Relaxed structures: I4/mmm In(110) on Pm-3m VRh3(100)

5 cells of In(110) on 4 of VRh3(100), with [1-13] along [010]; the film is strained by +1.9% and +1.0% in the plane and −2.5% along its normal. The learned potential PET-MAD placed the film on the substrate, for up to three pairs of terminations. DFT then relaxed up to 6 Å on each side of the interface, with the rest of the substrate held and the rest of the film rigid, and the same atoms of each slab alone.

The interface (In25Rh48V16), relaxed in r2SCAN+rVV10:
89
Lattice="7.5386 0 0 0 7.5386 0 0 0 38.4" pbc="T T F"
Rh 1.887 0 6.992
Rh 5.656 0 6.992
Rh 0.001 1.886 6.992
Rh 3.77 1.886 6.992
Rh 1.887 3.769 6.992
Rh 5.656 3.769 6.992
Rh 0.001 5.655 6.992
Rh 3.77 5.655 6.992
V 0.004 0.002 8.68
V 3.773 0.002 8.68
V 0.004 3.771 8.68
V 3.773 3.771 8.68
Rh 1.881 1.884 8.767
Rh 5.651 1.884 8.767
Rh 1.881 5.654 8.767
Rh 5.651 5.654 8.767
Rh 1.882 0 10.649
Rh 5.652 0 10.649
Rh -0.001 1.884 10.649
Rh 3.769 1.884 10.649
Rh 1.882 3.769 10.649
Rh 5.652 3.769 10.649
Rh -0.001 5.654 10.649
Rh 3.769 5.654 10.649
V 0 0 12.49
V 3.769 0 12.49
Rh 1.885 1.885 12.49
Rh 5.654 1.885 12.49
V 0 3.769 12.49
V 3.769 3.769 12.49
Rh 1.885 5.654 12.49
Rh 5.654 5.654 12.49
Rh 1.885 0 14.374
Rh 5.654 0 14.374
Rh 0 1.885 14.374
Rh 3.769 1.885 14.374
Rh 1.885 3.769 14.374
Rh 5.654 3.769 14.374
Rh 0 5.654 14.374
Rh 3.769 5.654 14.374
V 3.772 0.001 16.168
V 7.535 0.001 16.166
V 3.77 3.769 16.166
V 7.536 3.77 16.168
Rh 1.884 1.88 16.259
Rh 5.652 1.896 16.267
Rh 5.652 5.644 16.265
Rh 1.883 5.66 16.257
Rh 1.882 3.771 18.143
Rh 1.878 0.001 18.182
Rh 3.778 1.899 18.175
Rh 7.526 1.898 18.174
Rh 5.651 3.77 18.231
Rh 3.775 5.641 18.174
Rh 7.524 5.643 18.172
Rh 5.652 7.538 18.178
V 3.764 0 19.789
V 7.538 7.537 19.794
V 0.043 3.773 19.878
V 3.712 3.769 19.88
Rh 1.879 1.928 20.038
Rh 1.879 5.622 20.038
Rh 5.652 1.844 20.126
Rh 5.66 5.691 20.119
In 3.57 1.545 22.108
In 0.171 1.629 22.1
In 5.623 3.784 22.108
In 0.221 5.942 22.114
In 3.598 5.963 22.075
In 6.23 7.291 24.45
In 0.123 4.121 24.534
In 1.719 1.283 24.64
In 4.684 2.65 24.734
In 3.109 5.728 24.872
In 3.956 0.46 27.025
In 6.971 1.968 27.025
In 2.448 3.475 27.025
In 5.463 4.983 27.025
In 0.94 6.491 27.025
In 1.695 1.206 29.302
In 4.71 2.714 29.302
In 0.187 4.222 29.302
In 3.202 5.729 29.302
In 6.218 7.237 29.302
In 3.957 0.458 31.601
In 6.972 1.966 31.601
In 2.449 3.473 31.601
In 5.464 4.981 31.601
In 0.941 6.489 31.601

The strained slab of I4/mmm In(110) alone (In25), relaxed in r2SCAN+rVV10:
25
Lattice="7.5386 0 0 0 7.5386 0 0 0 22.4" pbc="T T F"
In 3.895 0.489 6.428
In 6.911 1.997 6.428
In 2.388 3.505 6.428
In 5.403 5.012 6.428
In 0.88 6.52 6.428
In 1.634 1.242 8.823
In 4.649 2.75 8.823
In 0.126 4.258 8.823
In 3.142 5.766 8.823
In 6.157 7.273 8.823
In 3.896 0.489 11.2
In 6.911 1.996 11.2
In 2.388 3.504 11.2
In 5.403 5.012 11.2
In 0.88 6.52 11.2
In 1.635 1.235 13.476
In 4.65 2.743 13.476
In 0.127 4.251 13.476
In 3.143 5.758 13.476
In 6.158 7.266 13.476
In 3.897 0.487 15.775
In 6.912 1.995 15.775
In 2.389 3.502 15.775
In 5.404 5.01 15.775
In 0.881 6.518 15.775

The interface (In25Rh48V16), relaxed in r2SCAN+rVV10:
89
Lattice="7.5386 0 0 0 7.5386 0 0 0 38.4" pbc="T T F"
Rh 1.877 1.884 7.005
Rh 5.646 1.884 7.005
Rh 1.877 5.654 7.005
Rh 5.646 5.654 7.005
V 0.008 3.767 7.211
V 3.777 3.767 7.211
V 0.008 7.536 7.211
V 3.777 7.536 7.211
Rh 3.768 1.882 8.898
Rh 7.537 1.882 8.898
Rh 1.883 3.768 8.898
Rh 5.652 3.768 8.898
Rh 3.768 5.651 8.898
Rh 7.537 5.651 8.898
Rh 1.883 7.537 8.898
Rh 5.652 7.537 8.898
Rh 1.883 1.884 10.798
Rh 5.652 1.884 10.798
Rh 1.883 5.653 10.798
Rh 5.652 5.653 10.798
V 0.001 0 10.872
V 3.77 0 10.872
V 0.001 3.769 10.872
V 3.77 3.769 10.872
Rh 1.885 0 12.678
Rh 5.654 0 12.678
Rh 0 1.885 12.678
Rh 3.769 1.885 12.678
Rh 1.885 3.769 12.678
Rh 5.654 3.769 12.678
Rh 0 5.654 12.678
Rh 3.769 5.654 12.678
V 0 0 14.562
V 3.769 0 14.562
Rh 1.885 1.885 14.562
Rh 5.654 1.885 14.562
V 0 3.769 14.562
V 3.769 3.769 14.562
Rh 1.885 5.654 14.562
Rh 5.654 5.654 14.562
Rh 1.887 0.002 16.388
Rh 0.001 1.883 16.412
Rh 3.771 1.882 16.389
Rh 1.886 3.771 16.411
Rh 5.651 3.769 16.412
Rh 3.767 5.657 16.387
Rh 7.538 5.657 16.412
Rh 5.651 7.537 16.388
Rh 5.619 1.847 18.287
Rh 1.922 1.85 18.286
Rh 1.922 5.693 18.285
Rh 5.613 5.691 18.286
V 0.001 0.003 18.399
V 0.002 3.766 18.41
V 3.769 3.769 18.399
V 3.768 0.002 18.506
Rh 0.008 1.889 20.04
Rh 1.88 3.778 20.034
Rh 5.656 3.762 20.033
Rh 7.531 5.652 20.027
Rh 1.855 0.005 20.163
Rh 3.773 1.916 20.166
Rh 3.766 5.623 20.162
Rh 5.687 7.536 20.163
In 5.909 2.082 22.139
In 1.692 2.17 22.144
In 5.865 5.392 22.128
In 1.602 5.456 22.131
In 3.765 7.521 22.168
In 7.362 3.709 24.401
In 1.271 0.433 24.567
In 4.086 2.232 24.574
In 3.016 5.169 24.714
In 5.861 6.935 24.683
In 6.63 1.439 27.086
In 2.106 2.946 27.086
In 5.122 4.454 27.086
In 0.599 5.962 27.086
In 3.614 7.47 27.086
In 1.353 0.678 29.362
In 4.369 2.185 29.362
In 7.384 3.693 29.362
In 2.861 5.201 29.362
In 5.876 6.709 29.362
In 6.631 1.437 31.661
In 2.107 2.945 31.661
In 5.123 4.452 31.661
In 0.6 5.96 31.661
In 3.615 7.468 31.661
